Relaxed structures from a DFT study of an adlayer of CH3C on Si-terminated PtSi(011) (axes b < a < c)

They can include metastable forms and reference structures, such as a clean host or a free molecule. Learned potentials proposed many of the starting structures, and made any amorphous part.

A slab (26 C, 39 H, 48 Pt and 48 Si atoms), relaxed in rev-vdW-DF2 with the first 48 atoms held:
161
Lattice="13.2958 0 0 -5.9615 11.8844 0 0 0 25" pbc="T T F"
Si 6.135 1.099 6
Si 12.101 1.52 6
Si 1.321 4.07 6
Si 7.286 4.491 6
Si -3.494 7.041 6
Si 2.472 7.462 6
Si 4.988 10.012 6
Si -2.342 10.433 6
Pt 3.877 0.831 6.859
Pt 8.06 2.352 6.859
Pt -0.938 3.802 6.859
Pt 3.245 5.323 6.859
Pt 7.544 6.773 6.859
Pt -1.569 8.294 6.859
Pt 2.729 9.744 6.859
Pt 6.912 11.265 6.859
Pt 10.164 0.376 7.21
Pt 1.167 1.826 7.21
Pt 5.35 3.347 7.21
Pt 9.648 4.797 7.21
Pt 0.535 6.318 7.21
Pt 4.834 7.768 7.21
Pt -4.279 9.289 7.21
Pt 0.019 10.739 7.21
Si 7.906 0.108 8.069
Si 10.422 2.658 8.069
Si 3.091 3.079 8.069
Si 5.607 5.629 8.069
Si -1.723 6.051 8.069
Si 0.793 8.601 8.069
Si 6.758 9.022 8.069
Si -4.021 11.572 8.069
Si 4.608 0.151 9.099
Si 7.124 2.701 9.099
Si -0.206 3.122 9.099
Si 2.31 5.672 9.099
Si 8.275 6.093 9.099
Si -2.505 8.643 9.099
Si 3.461 9.065 9.099
Si 5.977 11.615 9.099
Pt 0.567 0.984 9.958
Pt 4.866 2.433 9.958
Pt 9.049 3.955 9.958
Pt 0.051 5.405 9.958
Pt 4.234 6.926 9.958
Pt 8.533 8.376 9.958
Pt -0.58 9.897 9.958
Pt 3.719 11.347 9.958
Pt 11.159 1.976 10.211
Pt 6.297 4.894 10.229
Pt 1.607 7.893 10.174
Pt -3.277 10.835 10.237
Pt 6.978 0.493 10.288
Pt 2.168 3.46 10.263
Pt -2.71 6.366 10.306
Pt 5.858 9.408 10.282
Si 6.542 7.169 10.978
Si -0.7 7.694 10.953
Si 2.869 1.22 11.095
Si 8.862 1.787 11.121
Si -1.964 4.22 11.08
Si 7.803 10.725 11.214
Si 4.049 4.706 11.274
Si 0.918 10.462 11.675
Si 4.251 10.363 12.064
Si 5.367 1.669 12.234
Si 9.015 7.42 12.209
Si 0.572 4.477 12.292
Pt 1.304 2.126 12.64
Pt 0.697 6.822 12.74
Pt 5.014 7.925 12.706
Pt 10.44 0.861 12.828
Pt 2.463 9.083 12.755
Pt -2.017 11.842 12.845
Pt -1.989 7.57 12.879
Pt 9.873 5.139 12.993
Pt -3.954 9.702 12.998
Pt 7.523 1.297 13.09
Pt -1.291 3.248 13.128
Si 7.815 3.719 13.127
Pt 7.188 6.175 13.05
Pt 6.388 10.355 13.08
Pt 5.462 3.86 13.267
Si 2.977 6.828 13.284
Si 12.79 0.887 13.42
Pt 2.736 4.424 13.389
Si -1.703 9.684 13.861
Pt 0.451 10.732 13.964
Si 2.943 1.518 14.302
Si 6.991 8.369 14.447
Si 3.069 11.736 14.366
C 8.976 3.872 14.547
Si 5.167 6.251 14.537
C 3.918 3.088 14.595
C 2.386 10.072 14.616
Si -0.413 7.514 14.714
Si 10.104 2.396 14.783
Si -1.76 4.894 14.78
C 6.958 11.584 14.827
C 3.349 5.948 14.86
Si -4.601 10.965 14.948
C 8.581 9.121 15.129
C 7.659 1.194 15.252
C -0.566 9.298 15.289
C 11.585 3.192 15.509
H 5.537 0.969 15.636
H 9.555 7.234 15.641
C 2.474 0.367 15.654
H 7.956 5.44 15.672
C 6.126 7.302 15.676
C 8.951 1.236 15.835
C -1.032 6.199 15.77
H 3.679 8.826 15.805
H 5.024 11.482 15.827
C 8.531 4.519 15.851
C 2.67 9.279 15.855
H 1.573 6.41 15.988
C -3.876 8.255 16.032
H 1.943 8.468 15.997
H -0.014 1.931 16.067
C 4.135 3.372 16.071
C 6.1 11.366 16.05
C 6.49 1.071 16.168
C 2.586 5.999 16.152
H -2.876 8.671 16.21
H 4.593 4.348 16.289
C -0.57 2.816 16.419
H 7.865 3.825 16.4
H 4.782 2.613 16.515
H 0.164 3.637 16.499
H 9.374 4.766 16.524
H 6.225 10.348 16.46
H 3.185 3.312 16.631
H 2.434 5.016 16.617
C -0.608 9.718 16.74
H 6.482 1.969 16.814
H 2.643 9.921 16.756
H 6.603 0.214 16.853
H 12.31 0.195 16.857
H 3.102 6.63 16.897
H -1.109 10.688 16.866
H 8.921 8.169 17.015
C 2.725 0.473 17.141
C 6.287 7.24 17.164
H 0.401 9.799 17.18
C 9.162 1.116 17.329
C -1.168 6.183 17.276
H 3.737 0.833 17.392
H -0.937 2.595 17.439
H -1.153 8.985 17.359
H 7.054 6.5 17.466
H 10.228 1.022 17.575
H 2.023 1.187 17.616
H -1.98 6.841 17.635
H 6.606 8.207 17.589
H -1.38 5.175 17.668
H 5.354 6.94 17.671
H -3.375 11.393 17.658
H 8.634 0.249 17.758
H 8.783 2.015 17.843
H -0.24 6.535 17.762

A slab (28 C, 42 H, 48 Pt and 48 Si atoms), relaxed in rev-vdW-DF2 with the first 48 atoms held:
166
Lattice="13.2958 0 0 -5.9615 11.8844 0 0 0 25" pbc="T T F"
Si 6.135 1.099 6
Si 12.101 1.52 6
Si 1.321 4.07 6
Si 7.286 4.491 6
Si -3.494 7.041 6
Si 2.472 7.462 6
Si 4.988 10.012 6
Si -2.342 10.433 6
Pt 3.877 0.831 6.859
Pt 8.06 2.352 6.859
Pt -0.938 3.802 6.859
Pt 3.245 5.323 6.859
Pt 7.544 6.773 6.859
Pt -1.569 8.294 6.859
Pt 2.729 9.744 6.859
Pt 6.912 11.265 6.859
Pt 10.164 0.376 7.21
Pt 1.167 1.826 7.21
Pt 5.35 3.347 7.21
Pt 9.648 4.797 7.21
Pt 0.535 6.318 7.21
Pt 4.834 7.768 7.21
Pt -4.279 9.289 7.21
Pt 0.019 10.739 7.21
Si 7.906 0.108 8.069
Si 10.422 2.658 8.069
Si 3.091 3.079 8.069
Si 5.607 5.629 8.069
Si -1.723 6.051 8.069
Si 0.793 8.601 8.069
Si 6.758 9.022 8.069
Si -4.021 11.572 8.069
Si 4.608 0.151 9.099
Si 7.124 2.701 9.099
Si -0.206 3.122 9.099
Si 2.31 5.672 9.099
Si 8.275 6.093 9.099
Si -2.505 8.643 9.099
Si 3.461 9.065 9.099
Si 5.977 11.615 9.099
Pt 0.567 0.984 9.958
Pt 4.866 2.433 9.958
Pt 9.049 3.955 9.958
Pt 0.051 5.405 9.958
Pt 4.234 6.926 9.958
Pt 8.533 8.376 9.958
Pt -0.58 9.897 9.958
Pt 3.719 11.347 9.958
Pt 11.208 1.961 10.197
Pt 6.341 4.908 10.209
Pt 1.528 7.888 10.214
Pt -3.31 10.853 10.211
Pt 6.938 0.393 10.3
Pt 2.186 3.49 10.299
Pt -2.677 6.394 10.284
Pt 5.788 9.41 10.272
Si 2.898 1.236 10.999
Si 8.933 1.738 10.974
Si -1.944 4.233 11.046
Si 6.473 7.243 11.027
Si -0.697 7.668 11.1
Si 4.082 4.781 11.241
Si 1.593 10.145 11.242
Si 7.677 10.727 11.241
Si 5.452 1.381 12.199
Si 0.553 4.439 12.186
Si 9.019 7.317 12.188
Si 4.032 10.37 12.223
Pt 1.305 2.108 12.622
Pt 10.459 0.687 12.696
Pt 5.698 3.664 12.81
Pt 4.76 8.203 12.765
Pt -4.046 9.558 12.765
Pt 7.724 1.601 12.915
Pt 10.023 5.244 12.885
Pt -1.303 3.126 13.037
Pt 7.047 6.082 12.956
Pt -1.865 7.721 13.09
Pt 3.51 0.416 13.152
Pt 2.758 4.582 13.242
Pt 0.662 6.562 13.173
Si 8.1 3.861 13.326
Si 12.679 0.918 13.442
Pt 2.175 9.441 13.469
Pt 6.687 10.375 13.535
Si -1.886 10.049 13.601
Pt 0.162 11.368 13.742
Si 2.929 7.061 13.966
Si 3.703 2.713 14.442
Si -1.285 5.699 14.541
C 8.134 9.068 14.478
Si 9.121 0.516 14.59
Si 1.661 0.788 14.617
C 5.544 8.92 14.574
C 9.214 4.216 14.732
Si 6.874 7.644 14.674
Si 5.476 5.23 14.844
Si -0.361 8.313 14.932
C 1.929 11.042 14.872
C -0.015 0.074 14.988
Si 10.55 2.959 14.96
C 3.669 5.692 14.955
C 1.531 7.997 14.972
C 5.351 3.367 15.051
C -1.2 3.942 15.172
C -0.941 10.068 15.184
H 0.928 3.847 15.593
C 2.689 1.813 15.697
H 4.102 10.121 15.654
H 6.087 1.44 15.753
H 7.301 2.732 15.848
H 8.659 6.03 15.809
C -1.26 6.994 15.829
C 4.788 9.278 15.804
C -4.479 9.354 15.793
C 9.862 1.521 15.881
C 6.225 2.52 15.94
C 6.416 6.39 15.937
H -3.651 8.629 15.885
H -4.045 10.362 15.872
C 9.052 5.019 15.994
C -0.038 3.609 16.064
H 4.222 8.411 16.176
H -2.173 11.485 16.242
H -0.007 2.546 16.336
H 2.118 5.192 16.435
C 3.207 5.278 16.352
C 1.741 10.892 16.369
H 5.674 11.834 16.382
C 6.772 11.846 16.384
H 10.006 5.119 16.533
C 1.637 7.825 16.504
C -1.438 10.697 16.463
H 3.628 4.302 16.639
H 5.497 9.554 16.605
H 8.346 4.518 16.68
H 8.152 9.192 16.664
H 0.927 10.23 16.651
H 1.304 6.822 16.791
H 1.514 11.881 16.806
H 2.656 7.971 16.886
H 2.656 10.53 16.867
H 7.143 10.952 16.91
H -0.253 0.822 17.005
H 5.941 2.716 16.994
H -0.108 4.189 17.006
H 3.548 6.002 17.112
H 0.99 8.518 17.067
H -1.934 9.939 17.096
H -0.655 11.162 17.081
C 2.832 1.819 17.189
C -1.736 6.981 17.254
C 9.728 1.567 17.384
C 6.576 6.338 17.426
H -2.772 7.352 17.373
H 3.867 1.995 17.524
H 2.217 2.631 17.622
H 2.482 0.881 17.652
H 8.9 2.231 17.706
H -1.727 5.964 17.684
H 9.527 0.579 17.826
H 6.455 5.326 17.846
H 7.543 6.735 17.782
H 10.641 1.959 17.865
H 5.794 6.969 17.899
H -1.107 7.618 17.899

A slab (28 C, 42 H, 48 Pt and 48 Si atoms), relaxed in rev-vdW-DF2 with the first 48 atoms held:
166
Lattice="13.2958 0 0 -5.9615 11.8844 0 0 0 25" pbc="T T F"
Si 6.135 1.099 6
Si 12.101 1.52 6
Si 1.321 4.07 6
Si 7.286 4.491 6
Si -3.494 7.041 6
Si 2.472 7.462 6
Si 4.988 10.012 6
Si -2.342 10.433 6
Pt 3.877 0.831 6.859
Pt 8.06 2.352 6.859
Pt -0.938 3.802 6.859
Pt 3.245 5.323 6.859
Pt 7.544 6.773 6.859
Pt -1.569 8.294 6.859
Pt 2.729 9.744 6.859
Pt 6.912 11.265 6.859
Pt 10.164 0.376 7.21
Pt 1.167 1.826 7.21
Pt 5.35 3.347 7.21
Pt 9.648 4.797 7.21
Pt 0.535 6.318 7.21
Pt 4.834 7.768 7.21
Pt -4.279 9.289 7.21
Pt 0.019 10.739 7.21
Si 7.906 0.108 8.069
Si 10.422 2.658 8.069
Si 3.091 3.079 8.069
Si 5.607 5.629 8.069
Si -1.723 6.051 8.069
Si 0.793 8.601 8.069
Si 6.758 9.022 8.069
Si -4.021 11.572 8.069
Si 4.608 0.151 9.099
Si 7.124 2.701 9.099
Si -0.206 3.122 9.099
Si 2.31 5.672 9.099
Si 8.275 6.093 9.099
Si -2.505 8.643 9.099
Si 3.461 9.065 9.099
Si 5.977 11.615 9.099
Pt 0.567 0.984 9.958
Pt 4.866 2.433 9.958
Pt 9.049 3.955 9.958
Pt 0.051 5.405 9.958
Pt 4.234 6.926 9.958
Pt 8.533 8.376 9.958
Pt -0.58 9.897 9.958
Pt 3.719 11.347 9.958
Pt 11.205 1.958 10.207
Pt 6.35 4.904 10.199
Pt 1.514 7.882 10.207
Pt 5.799 9.411 10.219
Pt -3.315 10.859 10.215
Pt 6.934 0.378 10.29
Pt 2.169 3.486 10.279
Pt -2.666 6.409 10.294
Si 2.875 1.25 10.998
Si 8.938 1.719 10.977
Si -1.941 4.237 11.03
Si 6.503 7.228 11.005
Si -0.704 7.7 11.136
Si 4.091 4.758 11.202
Si 7.646 10.745 11.237
Si 1.53 10.12 11.302
Si 5.452 1.34 12.199
Si 0.507 4.498 12.236
Si 9.032 7.327 12.175
Si 3.881 10.32 12.259
Pt 1.273 2.151 12.629
Pt 10.438 0.614 12.722
Pt 4.945 8.288 12.693
Pt -4.088 9.577 12.745
Pt 5.731 3.635 12.756
Pt 7.719 1.513 12.908
Pt 9.997 5.224 12.865
Pt 7.112 6.07 12.945
Pt -1.34 3.127 13.025
Pt -1.925 7.752 13.112
Pt 3.469 0.482 13.158
Pt 2.752 4.592 13.173
Pt 0.704 6.675 13.237
Si 8.102 3.791 13.254
Si 12.657 0.937 13.46
Si 3.125 7.017 13.592
Pt 2.008 9.267 13.556
Pt 6.693 10.414 13.555
Si -1.987 10.114 13.655
Pt 0.084 11.374 13.832
Si 3.667 2.733 14.409
C 8.123 9.093 14.483
Si 9.067 0.426 14.607
Si 1.626 0.857 14.647
Si -1.359 5.723 14.553
C 5.552 8.94 14.584
C 9.17 4.149 14.688
Si 6.88 7.656 14.657
Si 5.496 5.238 14.768
C 3.69 5.754 14.824
Si 10.517 2.913 14.94
C 1.875 10.938 14.906
C -0.032 0.119 15.017
C 5.336 3.377 14.976
C 1.09 8.065 14.97
Si -0.708 8.407 15.102
C -1.253 3.947 15.162
C -1.182 10.175 15.309
H 0.875 3.881 15.596
H 4.079 10.137 15.621
H 5.989 1.441 15.74
C 2.64 1.913 15.71
H 7.259 2.675 15.79
H 8.674 5.957 15.806
C 4.753 9.286 15.788
C -4.507 9.385 15.802
C 9.811 1.479 15.87
C 6.174 2.521 15.894
C 6.402 6.388 15.9
C -1.51 6.973 15.888
H -3.669 8.674 15.91
H -4.093 10.401 15.885
C 8.959 4.909 15.971
C -0.091 3.64 16.064
H 4.157 8.425 16.125
C 3.228 5.334 16.217
H 2.14 5.248 16.3
H -2.265 11.733 16.324
H -0.05 2.584 16.36
C 1.555 7.701 16.362
C 1.663 10.812 16.405
H 5.646 11.838 16.393
C 6.744 11.875 16.409
H 3.651 4.355 16.488
H 2.636 7.637 16.491
H 8.159 4.44 16.568
H 9.867 4.904 16.593
H 5.431 9.548 16.62
C -1.609 10.883 16.563
H 1.101 6.754 16.682
H 8.113 9.215 16.662
H 0.799 10.202 16.677
H 1.492 11.813 16.841
H 5.904 2.76 16.943
H 2.546 10.39 16.915
H 7.125 10.985 16.933
H -0.308 0.853 17.038
H -0.173 4.238 16.994
H 3.575 6.038 16.992
H 1.197 8.45 17.09
C 2.754 1.996 17.201
H -2.165 10.199 17.23
H -0.769 11.283 17.153
C -2.038 6.883 17.293
C 9.68 1.531 17.373
C 6.547 6.33 17.389
H -3.105 7.157 17.385
H 3.791 2.137 17.549
H 2.177 2.864 17.574
H 2.345 1.107 17.709
H 8.838 2.18 17.692
H -1.948 5.861 17.702
H 9.497 0.542 17.82
H 6.37 5.326 17.809
H 7.529 6.679 17.755
H 5.793 7.002 17.85
H 10.585 1.943 17.852
H -1.488 7.561 17.97

A slab (28 C, 42 H, 48 Pt and 48 Si atoms), relaxed in rev-vdW-DF2 with the first 48 atoms held:
166
Lattice="13.2958 0 0 -5.9615 11.8844 0 0 0 25" pbc="T T F"
Si 6.135 1.099 6
Si 12.101 1.52 6
Si 1.321 4.07 6
Si 7.286 4.491 6
Si -3.494 7.041 6
Si 2.472 7.462 6
Si 4.988 10.012 6
Si -2.342 10.433 6
Pt 3.877 0.831 6.859
Pt 8.06 2.352 6.859
Pt -0.938 3.802 6.859
Pt 3.245 5.323 6.859
Pt 7.544 6.773 6.859
Pt -1.569 8.294 6.859
Pt 2.729 9.744 6.859
Pt 6.912 11.265 6.859
Pt 10.164 0.376 7.21
Pt 1.167 1.826 7.21
Pt 5.35 3.347 7.21
Pt 9.648 4.797 7.21
Pt 0.535 6.318 7.21
Pt 4.834 7.768 7.21
Pt -4.279 9.289 7.21
Pt 0.019 10.739 7.21
Si 7.906 0.108 8.069
Si 10.422 2.658 8.069
Si 3.091 3.079 8.069
Si 5.607 5.629 8.069
Si -1.723 6.051 8.069
Si 0.793 8.601 8.069
Si 6.758 9.022 8.069
Si -4.021 11.572 8.069
Si 4.608 0.151 9.099
Si 7.124 2.701 9.099
Si -0.206 3.122 9.099
Si 2.31 5.672 9.099
Si 8.275 6.093 9.099
Si -2.505 8.643 9.099
Si 3.461 9.065 9.099
Si 5.977 11.615 9.099
Pt 0.567 0.984 9.958
Pt 4.866 2.433 9.958
Pt 9.049 3.955 9.958
Pt 0.051 5.405 9.958
Pt 4.234 6.926 9.958
Pt 8.533 8.376 9.958
Pt -0.58 9.897 9.958
Pt 3.719 11.347 9.958
Pt 11.163 1.953 10.218
Pt 6.348 4.899 10.208
Pt 1.524 7.895 10.225
Pt -3.293 10.833 10.217
Pt 6.982 0.403 10.332
Pt 2.169 3.498 10.291
Pt -2.66 6.388 10.298
Pt 5.793 9.428 10.273
Si 2.881 1.242 10.929
Si -1.948 4.216 11.045
Si 6.475 7.26 10.989
Si -0.695 7.671 11.115
Si 8.89 1.773 11.151
Si 4.118 4.723 11.167
Si 1.575 10.143 11.285
Si 7.727 10.704 11.254
Si 5.438 1.333 12.035
Si 0.57 4.385 12.186
Si 9.109 7.312 12.165
Si 4 10.374 12.25
Pt 1.329 2.069 12.574
Pt 10.437 0.68 12.809
Pt 4.833 8.232 12.785
Pt -3.921 9.538 12.771
Pt 10.007 5.19 12.908
Pt 7.147 6.044 12.863
Pt 3.568 0.188 12.963
Pt -1.306 3.071 13.017
Pt 5.527 3.672 12.997
Pt 7.561 1.574 13.144
Pt 2.844 4.598 13.128
Pt -1.803 7.686 13.145
Pt 0.676 6.476 13.197
Si 8.04 3.827 13.428
Si 12.735 0.88 13.472
Pt 2.144 9.403 13.525
Pt 6.825 10.359 13.547
Si -1.809 9.978 13.808
Si 2.957 7.044 13.91
Pt 0.256 11.361 14.238
Si 4.381 1.979 14.412
Si -1.289 5.599 14.544
C 8.27 9.029 14.461
Si 1.841 0.845 14.556
Si 5.519 5.516 14.58
Si 6.995 7.635 14.616
C 5.672 8.928 14.578
Si 9.149 0.427 14.725
C 9.228 4.146 14.774
C 3.704 5.641 14.851
C 0.164 0.114 15.003
C 6.066 1.377 14.982
Si 10.561 2.874 14.978
C 1.535 7.857 14.983
Si -0.341 8.189 15.04
C 2.045 10.87 15.112
C -1.175 3.843 15.151
C -0.903 9.925 15.418
H 0.964 3.685 15.478
C 2.993 1.755 15.62
H 4.337 10.225 15.667
C -4.366 9.292 15.791
C 4.931 9.313 15.807
H 8.737 5.954 15.899
C 6.451 6.376 15.861
C -1.248 6.847 15.875
H -3.546 8.558 15.898
H -3.93 10.299 15.886
C 9.969 1.436 15.964
C 0.014 3.511 16.009
C 9.06 4.915 16.063
H 4.266 8.503 16.144
C 3.384 5.006 16.191
C 6.549 1.834 16.33
H 0.018 2.466 16.34
H 3.929 4.056 16.31
H 2.322 4.772 16.327
H 5.883 11.791 16.418
C 6.98 11.823 16.403
H 7.623 1.678 16.501
H 6.361 2.917 16.464
C 1.747 7.521 16.477
H 9.992 4.933 16.646
H 8.246 9.128 16.645
H 5.644 9.506 16.628
C 1.958 10.56 16.59
H -2.016 11.354 16.591
H 8.288 4.436 16.69
H 1.447 6.482 16.657
C -1.383 10.466 16.746
H 2.789 7.638 16.804
H 1.115 9.918 16.845
H 0.012 4.145 16.917
H 7.372 10.918 16.892
H 3.694 5.666 17.018
H 2.872 10.101 16.993
H -0.047 0.777 17.053
H 5.987 1.303 17.123
C 2.968 1.874 17.12
H 1.81 11.504 17.141
H 1.127 8.13 17.157
C -1.726 6.804 17.299
H -1.984 9.717 17.291
H 2.296 2.69 17.444
C 6.446 6.422 17.358
H -2.766 7.158 17.424
H -0.561 10.766 17.417
C 10.015 1.442 17.472
H 2.581 0.956 17.598
H 3.954 2.082 17.565
H -1.702 5.779 17.713
H 5.821 7.258 17.731
H 11.014 1.724 17.85
H 6.051 5.498 17.811
H 7.454 6.584 17.781
H 9.767 0.463 17.912
H 9.309 2.178 17.911
H -1.105 7.439 17.955

A slab (48 Pt and 48 Si atoms), relaxed in rev-vdW-DF2 with the first 48 atoms held:
96
Lattice="13.2958 0 0 -5.9615 11.8844 0 0 0 25" pbc="T T F"
Si 6.135 1.099 6
Si 12.101 1.52 6
Si 1.321 4.07 6
Si 7.286 4.491 6
Si -3.494 7.041 6
Si 2.472 7.462 6
Si 4.988 10.012 6
Si -2.342 10.433 6
Pt 3.877 0.831 6.859
Pt 8.06 2.352 6.859
Pt -0.938 3.802 6.859
Pt 3.245 5.323 6.859
Pt 7.544 6.773 6.859
Pt -1.569 8.294 6.859
Pt 2.729 9.744 6.859
Pt 6.912 11.265 6.859
Pt 10.164 0.376 7.21
Pt 1.167 1.826 7.21
Pt 5.35 3.347 7.21
Pt 9.648 4.797 7.21
Pt 0.535 6.318 7.21
Pt 4.834 7.768 7.21
Pt -4.279 9.289 7.21
Pt 0.019 10.739 7.21
Si 7.906 0.108 8.069
Si 10.422 2.658 8.069
Si 3.091 3.079 8.069
Si 5.607 5.629 8.069
Si -1.723 6.051 8.069
Si 0.793 8.601 8.069
Si 6.758 9.022 8.069
Si -4.021 11.572 8.069
Si 4.608 0.151 9.099
Si 7.124 2.701 9.099
Si -0.206 3.122 9.099
Si 2.31 5.672 9.099
Si 8.275 6.093 9.099
Si -2.505 8.643 9.099
Si 3.461 9.065 9.099
Si 5.977 11.615 9.099
Pt 0.567 0.984 9.958
Pt 4.866 2.433 9.958
Pt 9.049 3.955 9.958
Pt 0.051 5.405 9.958
Pt 4.234 6.926 9.958
Pt 8.533 8.376 9.958
Pt -0.58 9.897 9.958
Pt 3.719 11.347 9.958
Pt 6.953 0.473 10.266
Pt 11.175 1.97 10.266
Pt 2.138 3.444 10.266
Pt 6.361 4.941 10.266
Pt -2.676 6.416 10.267
Pt 1.547 7.912 10.266
Pt 5.805 9.386 10.266
Pt -3.268 10.883 10.265
Si 2.845 1.301 11.119
Si 8.944 1.64 11.12
Si -1.97 4.272 11.12
Si 4.129 4.611 11.119
Si 6.512 7.244 11.12
Si -0.685 7.582 11.119
Si 1.697 10.214 11.121
Si 7.796 10.553 11.119
Si -0.438 1.223 12.287
Si 5.532 1.642 12.288
Si 8.044 4.195 12.288
Si 0.718 4.612 12.287
Si 3.229 7.165 12.288
Si 9.2 7.584 12.288
Si -1.583 10.136 12.289
Si 4.385 10.555 12.288
Pt 10.533 0.98 13.047
Pt 1.543 2.424 13.046
Pt 5.719 3.952 13.047
Pt 10.024 5.395 13.048
Pt 0.904 6.921 13.045
Pt 5.21 8.367 13.048
Pt -3.909 9.894 13.046
Pt 0.396 11.338 13.049
Pt 3.575 0.425 13.198
Pt 7.835 1.9 13.197
Pt -1.239 3.395 13.198
Pt 3.02 4.87 13.197
Pt 7.242 6.368 13.197
Pt -1.794 7.841 13.197
Pt 2.427 9.337 13.199
Pt 6.687 10.812 13.198
Si 1.294 0.168 14.161
Si 3.813 2.716 14.162
Si 9.775 3.14 14.163
Si -1 5.687 14.162
Si 4.961 6.111 14.162
Si 7.481 8.658 14.161
Si 0.147 9.08 14.165
Si 2.666 11.629 14.162
